Relaxed crystal structures

NbPt5Si2 (P4/mcc), relaxed in r2SCAN+rVV10:
{"group": "P4/mcc", "cell": {"a": 5.478, "c": 7.932}, "sites": [["Nb", "2a", 0, 0, 0.25], ["Pt", "2c", 0.5, 0.5, 0.25], ["Si", "4f", 0, 0.5, 0.25], ["Pt", "8m", 0.1868, 0.3129, 0]]}

NbPt5Si (P4/mmm), relaxed in r2SCAN+rVV10:
{"group": "P4/mmm", "cell": {"a": 3.952, "c": 6.905}, "sites": [["Nb", "1a", 0, 0, 0], ["Pt", "1c", 0.5, 0.5, 0], ["Pt", "4i", 0, 0.5, 0.289], ["Si", "1d", 0.5, 0.5, 0.5]]}

Pt6Si (P4/mmm), relaxed in r2SCAN+rVV10:
{"group": "P4/mmm", "cell": {"a": 3.888, "c": 7.061}, "sites": [["Pt", "1a", 0, 0, 0], ["Pt", "1c", 0.5, 0.5, 0], ["Pt", "4i", 0, 0.5, 0.2946], ["Si", "1d", 0.5, 0.5, 0.5]]}

NbPt7B (P4/mcc), relaxed in r2SCAN+rVV10:
{"group": "P4/mcc", "cell": {"a": 5.606, "c": 17.01}, "sites": [["B", "2b", 0, 0, 0], ["B", "2d", 0.5, 0.5, 0], ["Pt", "8m", 0.1695, 0.3238, 0], ["Nb", "4g", 0, 0, 0.1377], ["Pt", "4h", 0.5, 0.5, 0.1234], ["Pt", "8i", 0, 0.5, 0.1389], ["Pt", "8j", 0.2461, 0.2461, 0.25]]}

NbIr2 (P4/mcc), relaxed in r2SCAN+rVV10:
{"group": "P4/mcc", "cell": {"a": 6.326, "c": 11.912}, "sites": [["Nb", "2b", 0, 0, 0], ["Nb", "8m", 0.3874, 0.1938, 0], ["Ir", "4h", 0.5, 0.5, 0.1456], ["Ir", "16n", 0.1055, 0.3051, 0.1582]]}

Nb2Pt9B4 (P4/mmm), relaxed in r2SCAN+rVV10:
{"group": "P4/mmm", "cell": {"a": 5.418, "c": 7.754}, "sites": [["Nb", "2e", 0, 0.5, 0.5], ["Pt", "1b", 0, 0, 0.5], ["Pt", "8r", 0.2536, 0.2536, 0.2454], ["B", "2g", 0, 0, 0.1116], ["B", "2h", 0.5, 0.5, 0.1083]]}

Nb2Pt6B (I4/mcm), relaxed in r2SCAN+rVV10:
{"group": "I4/mcm", "cell": {"a": 5.619, "c": 17.288}, "sites": [["B", "4c", 0, 0, 0], ["Pt", "8h", 0.1669, 0.6669, 0], ["Pt", "8f", 0, 0, 0.1373], ["Nb", "8g", 0, 0.5, 0.1345], ["Pt", "8e", 0.25, 0.25, 0.25]]}

NbPt7B (P4/mcc), relaxed in LDA:
{"group": "P4/mcc", "cell": {"a": 5.561, "c": 16.84}, "sites": [["B", "2b", 0, 0, 0], ["B", "2d", 0.5, 0.5, 0], ["Pt", "8m", 0.1701, 0.3236, 0], ["Nb", "4g", 0, 0, 0.1374], ["Pt", "4h", 0.5, 0.5, 0.124], ["Pt", "8i", 0, 0.5, 0.1387], ["Pt", "8j", 0.246, 0.246, 0.25]]}

ZrNbTe8 (P4/mcc), relaxed in r2SCAN+rVV10:
{"group": "P4/mcc", "cell": {"a": 9.288, "c": 7.011}, "sites": [["Nb", "2a", 0, 0, 0.25], ["Zr", "2c", 0.5, 0.5, 0.25], ["Te", "8m", 0.2315, 0.0933, 0], ["Te", "8m", 0.7415, 0.5959, 0]]}

NbIrPt6B (P4/mcc), relaxed in r2SCAN+rVV10:
{"group": "P4/mcc", "cell": {"a": 5.602, "c": 16.909}, "sites": [["B", "2b", 0, 0, 0], ["B", "2d", 0.5, 0.5, 0], ["Pt", "8m", 0.1693, 0.3226, 0], ["Nb", "4g", 0, 0, 0.1362], ["Ir", "4h", 0.5, 0.5, 0.121], ["Pt", "8i", 0, 0.5, 0.1397], ["Pt", "8j", 0.2484, 0.2484, 0.25]]}
